Relaxed point defects in Ca4Sr4Ba4H5F19 (P3m1)

Each is one defect in a periodic cell, named by the atoms that it adds and removes. Nearby atoms may have rearranged, and its site needn't be the most stable one. Unless it was free, the lattice is the bulk crystal's, which may come from another functional.

Na in place of one Ca atom (Ba12Ca11F57H15NaSr12, charge -1), loosely relaxed in r2SCAN:
108
Lattice="0 0 10.0382 12.4332 7.1783 0 0 14.3566 0" pbc="T T T"
Ca 2.043 3.623 0.015
Ca 0.003 7.147 0.01
Ca 8.29 7.14 0.02
Ca 4.152 7.178 0.015
Ca 2.105 10.77 0.016
Ca 6.194 10.78 0.02
Ca 10.394 10.787 0.018
Na 0.211 14.233 0.006
Ca 4.154 14.323 0.018
Ca 8.294 14.352 0.014
Ca 6.246 17.958 0.009
Ca 10.317 17.953 0.014
F 0.01 2.691 0.678
F 2.083 5.993 0.667
F 6.216 5.978 0.668
H 0.012 9.478 0.683
F 4.156 9.563 0.669
H 8.199 9.62 0.7
F 2.241 13.059 0.66
F 6.228 13.158 0.668
F 10.368 13.168 0.667
F 8.287 16.737 0.667
H 4.229 16.781 0.682
F 10.109 20.181 0.68
F 2.117 3.593 2.327
F 0.003 7.145 2.325
F 4.152 7.173 2.312
F 8.268 7.206 2.334
F 2.065 10.737 2.323
F 6.192 10.778 2.332
F 10.323 10.769 2.33
F 0.013 14.345 2.307
F 8.292 14.345 2.311
F 4.16 14.369 2.325
F 10.377 17.898 2.327
F 6.243 17.952 2.323
Sr 0.002 2.357 3.088
Sr 2.083 5.97 3.126
Sr 6.23 5.986 3.128
Sr 0.003 9.555 3.131
Sr 4.141 9.568 3.13
Sr 8.285 9.572 3.144
Sr 10.362 13.145 3.128
Sr 2.053 13.169 3.105
Sr 6.215 13.162 3.129
Sr 8.302 16.743 3.126
Sr 4.159 16.752 3.132
Sr 10.392 20.352 3.09
F 0.009 4.773 3.911
F 4.165 4.793 3.944
F 2.082 8.361 3.939
F 10.361 8.376 3.942
F 0.007 11.946 3.94
F 4.142 11.965 3.921
F 10.366 15.532 3.942
F 2.091 15.557 3.938
F 6.234 15.551 3.938
F 8.304 19.14 3.909
F 6.208 8.38 3.951
F 8.281 11.97 3.953
F 0.002 2.388 5.626
F 2.081 5.99 5.623
F 6.208 5.979 5.626
F 0 9.565 5.643
F 4.153 9.559 5.629
F 2.076 13.153 5.628
F 6.226 13.152 5.628
F 10.354 13.162 5.626
F 4.145 16.742 5.643
F 8.282 16.73 5.623
F 10.362 20.33 5.627
F 8.304 9.556 5.66
Ba 0.004 4.795 6.64
Ba 8.282 19.131 6.641
Ba 4.142 4.782 6.676
Ba 2.078 8.381 6.675
Ba 6.228 8.369 6.683
Ba 10.388 8.357 6.736
Ba 0.001 11.969 6.709
Ba 4.153 11.957 6.652
Ba 8.298 11.955 6.682
Ba 2.066 15.547 6.709
Ba 6.213 15.542 6.676
Ba 10.361 15.555 6.676
F 2.062 3.617 7.712
F 8.28 7.141 7.717
F 0.006 7.207 7.704
F 4.146 7.179 7.718
F 2.104 10.769 7.716
F 6.232 10.762 7.715
F 10.389 10.797 7.715
F 0.027 14.34 7.702
F 4.161 14.329 7.719
F 8.291 14.356 7.718
F 6.198 17.93 7.703
F 10.335 17.943 7.711
H 0.012 4.899 9.283
H 4.216 11.923 9.315
H 8.197 19.075 9.285
H 4.153 4.799 9.363
H 2.092 8.368 9.359
H 6.203 8.367 9.36
H 10.185 8.479 9.403
H 0.004 11.795 9.402
H 8.292 11.98 9.364
H 6.235 15.543 9.358
H 10.352 15.542 9.36
H 2.22 15.636 9.402

Na in place of one Ca atom (Ba12Ca11F57H15NaSr12, charge +1), loosely relaxed in r2SCAN:
108
Lattice="0 0 10.0382 12.4332 7.1783 0 0 14.3566 0" pbc="T T T"
Ca 0.007 0.011 0.047
Ca 0.041 7.131 0.004
Ca 2.082 10.778 0.009
Ca 6.233 10.79 0.014
Ca 10.383 10.787 0.019
Ca 10.452 17.947 0.021
Ca 6.584 17.982 0.02
Ca 4.073 7.394 0.072
Ca 8.421 14.269 0.08
H 3.99 3.893 0.151
F 5.634 5.663 0.521
F 2.183 6.096 0.592
H 8.344 9.587 0.646
F 6.253 13.184 0.628
F 8.374 16.701 0.632
F 10.431 6.03 0.651
F 12.254 9.47 0.666
H 0.017 9.58 0.676
F 4.173 9.638 0.678
F 2.087 13.077 0.667
F 10.33 13.142 0.714
F 2.136 3.532 2.23
F 8.226 7.116 2.182
F 4.15 14.429 2.216
F 6.188 17.841 2.234
F 0.008 7.157 2.297
F 4.145 7.242 2.346
F 2.078 10.767 2.326
F 6.237 10.807 2.309
F 10.356 10.779 2.339
F 0.032 14.338 2.339
F 8.297 14.365 2.348
F 10.351 17.936 2.31
Sr 6.176 5.969 3.032
Sr 0.036 2.393 3.111
Sr 2.083 5.947 3.057
Sr 4.158 9.602 3.147
Sr 8.287 9.573 3.131
Sr 6.232 13.197 3.136
Sr 4.117 16.729 3.147
Sr 10.359 20.327 3.114
Sr 0.012 9.557 3.154
Sr 10.387 13.145 3.176
Sr 2.071 13.167 3.151
Sr 8.3 16.722 3.154
F 0.038 4.776 3.924
F 4.165 4.755 3.898
F 8.246 4.77 3.884
F 6.24 8.348 3.914
F 2.08 8.375 3.924
F 10.344 8.354 3.889
F 0.001 11.958 3.944
F 4.17 12.014 3.914
F 8.283 11.977 3.962
F 2.109 15.548 3.985
F 6.198 15.577 3.988
F 10.364 15.554 3.972
F 0.047 2.389 5.628
F 4.148 2.398 5.621
F 2.09 5.992 5.587
F 6.207 5.962 5.57
F 4.173 9.534 5.628
F 8.266 9.568 5.648
F 6.234 13.222 5.648
F 10.358 20.333 5.61
F 2.085 13.184 5.655
F 10.371 13.156 5.679
F 8.267 16.736 5.656
F 12.423 16.742 5.67
Ba 4.131 4.791 6.571
Ba 8.294 4.797 6.613
Ba 10.391 8.395 6.628
Ba 4.166 11.94 6.629
Ba 0.035 4.78 6.691
Ba 6.219 8.331 6.686
Ba 2.085 8.374 6.662
Ba 0.008 11.977 6.68
Ba 8.285 11.973 6.695
Ba 10.361 15.547 6.715
Ba 6.188 15.593 6.723
Ba 2.095 1.224 6.757
F 2.153 3.658 7.746
F 0.04 7.186 7.718
F 8.321 7.162 7.68
F 6.223 10.717 7.73
F 2.093 10.783 7.706
F 10.372 10.776 7.71
F 4.174 14.297 7.715
F 10.327 17.969 7.742
F 0.03 0.023 7.772
F 6.188 3.697 7.806
F 4.133 7.064 7.831
F 8.216 14.412 7.841
H 10.334 8.375 9.276
H 4.185 11.918 9.331
H 2.085 8.474 9.362
H 0.01 11.934 9.379
H 8.3 11.958 9.389
H 12.303 12.039 9.379
H 10.431 15.526 9.392
H 8.321 4.888 9.458
H 6.274 8.306 9.476
H 2.265 15.546 9.549
H 5.751 15.844 9.616
H 4.028 3.215 9.855
Na 1.573 3.562 10.035
Ca 8.5 7.289 9.973
Ca 4.112 14.062 10.01

Na in place of one Ca atom (Ba12Ca11F57H15NaSr12, atomic moments summing to 0.3 μB), relaxed in r2SCAN:
108
Lattice="0 0 10.0382 12.4332 7.1783 0 0 14.3566 0" pbc="T T T"
Ca 2.078 3.605 0.013
Ca 8.141 6.872 0.014
Ca 0.039 7.212 0.012
Ca 4.098 7.16 0.04
Ca 2.094 10.769 0.017
Ca 10.554 11.042 0.012
Na 0.338 14.179 0.003
Ca 4.154 14.334 0.017
Ca 8.284 14.406 0.039
Ca 6.204 17.894 0.008
Ca 10.346 17.93 0.016
H 8.866 9.236 0.331
F 10.093 5.835 0.641
F 12.427 9.858 0.635
F 6.145 5.917 0.676
F 2.092 6.004 0.671
H 0.011 9.505 0.688
F 4.145 9.58 0.653
F 2.278 13.041 0.666
F 6.218 13.162 0.652
F 10.39 13.247 0.676
F 8.286 16.724 0.671
H 4.205 16.766 0.681
F 2.108 3.592 2.319
F 0.012 7.163 2.329
F 4.149 7.181 2.328
F 8.239 7.206 2.287
F 2.072 10.732 2.327
F 6.255 10.742 2.259
F 10.313 10.791 2.283
F 0.012 14.344 2.273
F 8.291 14.344 2.326
F 4.173 14.365 2.328
F 6.233 17.938 2.324
F 10.376 17.907 2.322
Sr 0.01 2.356 3.066
Sr 2.076 5.973 3.136
Sr 4.154 9.563 3.131
Sr 8.297 9.565 3.133
Sr 2.059 13.165 3.105
Sr 6.23 13.153 3.13
Sr 4.154 16.742 3.147
Sr 8.3 16.75 3.136
Sr 10.396 20.345 3.067
Sr 6.205 5.977 3.151
Sr 0.01 9.565 3.152
Sr 10.362 13.171 3.152
F 8.297 4.801 3.901
F 10.354 8.38 3.924
F 12.427 11.948 3.902
F 0.003 11.962 3.94
F 4.169 11.951 3.899
F 6.236 15.539 3.946
F 2.079 15.554 3.931
F 4.156 4.788 3.957
F 2.094 8.369 3.953
F 6.235 8.386 3.965
F 8.295 11.943 3.963
F 10.366 15.542 3.959
F 2.087 5.992 5.629
F 6.207 5.991 5.643
F 10.356 5.978 5.608
F 4.183 9.554 5.633
F 8.307 9.554 5.638
F 12.429 9.567 5.606
F 6.25 13.129 5.631
F 2.066 13.157 5.623
F 10.346 13.158 5.643
F 8.284 16.724 5.628
F 0.004 9.575 5.663
F 4.14 16.734 5.656
Ba 0.014 4.801 6.623
Ba 4.144 11.965 6.626
Ba 8.279 19.119 6.626
Ba 2.057 1.188 6.708
Ba 4.139 4.778 6.687
Ba 2.096 8.387 6.676
Ba 6.245 8.368 6.7
Ba 10.387 8.357 6.661
Ba 8.309 11.938 6.698
Ba 6.217 15.524 6.673
Ba 10.362 15.559 6.69
Ba 12.43 19.16 6.714
F 2.044 3.608 7.72
F 0.019 7.212 7.704
F 12.408 7.198 7.734
F 2.103 10.777 7.717
F 6.218 10.77 7.713
F 4.156 14.329 7.716
F 6.196 17.913 7.7
F 10.33 17.965 7.723
F 8.333 7.138 7.752
F 4.178 7.192 7.763
F 10.42 10.749 7.75
F 8.294 14.32 7.762
H 8.14 4.698 9.29
H 0.01 4.948 9.295
H 4.206 11.934 9.286
H 4.123 4.772 9.362
H 2.089 8.376 9.372
H 0.015 11.819 9.415
H 6.228 15.543 9.372
H 2.212 15.615 9.408
H 10.361 15.572 9.361
H 6.329 8.41 9.469
H 8.322 11.847 9.472
H 9.549 8.84 9.837
Ca 6.064 10.856 10.021
